Relaxed surfaces of Nb2C (P-3m1)

Miller indices refer to the conventional cell with roughly a = 3.1 Å, c = 5.0 Å. A slab's termination, or an adsorbate's site, needn't be the most stable one. Unless it was free, the lattice is the bulk crystal's, which may come from another functional.

A (0001) slab (2 C and 4 Nb atoms), relaxed in RPBE:
6
Lattice="3.1515 0 0 -1.5757 2.7293 0 0 0 22.2897" pbc="T T F"
Nb 1.576 0.91 7.434
C 0 0 8.628
Nb 0 1.82 9.867
Nb 1.576 0.91 12.423
C 0 0 13.661
Nb 0 1.82 14.855

A (0001) slab with OH added as an adsorbate (8 C, 1 H, 16 Nb and 1 O atoms), relaxed in RPBE with the first 12 atoms held:
26
Lattice="6.303 0 0 -3.1515 5.4585 0 0 0 22.2897" pbc="T T F"
Nb 1.576 0.91 6.184
Nb 4.727 0.91 6.184
Nb 0 3.639 6.184
Nb 3.151 3.639 6.184
C 0 0 7.378
C 3.151 0 7.378
C -1.576 2.729 7.378
C 1.576 2.729 7.378
Nb 0 1.82 8.617
Nb 3.151 1.82 8.617
Nb -1.576 4.549 8.617
Nb 1.576 4.549 8.617
Nb 1.576 0.909 11.184
Nb 4.727 0.912 11.179
Nb -0.002 3.637 11.179
Nb 3.154 3.637 11.179
C -1.576 2.729 12.347
C 1.576 2.731 12.413
C 0.002 5.457 12.413
C 3.15 5.457 12.413
Nb -0.02 1.831 13.6
Nb 3.172 1.831 13.6
Nb -1.576 4.525 13.6
Nb 1.576 4.548 13.569
O 1.576 0.909 14.956
H 1.576 0.909 15.922

A (0001) slab with OH added as an adsorbate (8 C, 1 H, 16 Nb and 1 O atoms), relaxed in RPBE with the first 12 atoms held:
26
Lattice="6.303 0 0 -3.1515 5.4585 0 0 0 22.2897" pbc="T T F"
Nb 1.576 0.91 6.184
Nb 4.727 0.91 6.184
Nb 0 3.639 6.184
Nb 3.151 3.639 6.184
C 0 0 7.378
C 3.151 0 7.378
C -1.576 2.729 7.378
C 1.576 2.729 7.378
Nb 0 1.82 8.617
Nb 3.151 1.82 8.617
Nb -1.576 4.549 8.617
Nb 1.576 4.549 8.617
Nb 1.584 0.914 11.161
Nb 4.72 0.914 11.161
Nb 0.001 3.639 11.164
Nb 3.152 3.63 11.161
C 0 0 12.355
C 3.152 0.004 12.412
C 1.58 2.727 12.412
C 4.724 2.727 12.412
Nb 0 1.806 13.614
Nb 3.152 1.819 13.589
Nb -1.587 4.555 13.615
Nb 1.587 4.555 13.614
O 0.001 0 15.018
H 0.001 0 15.987
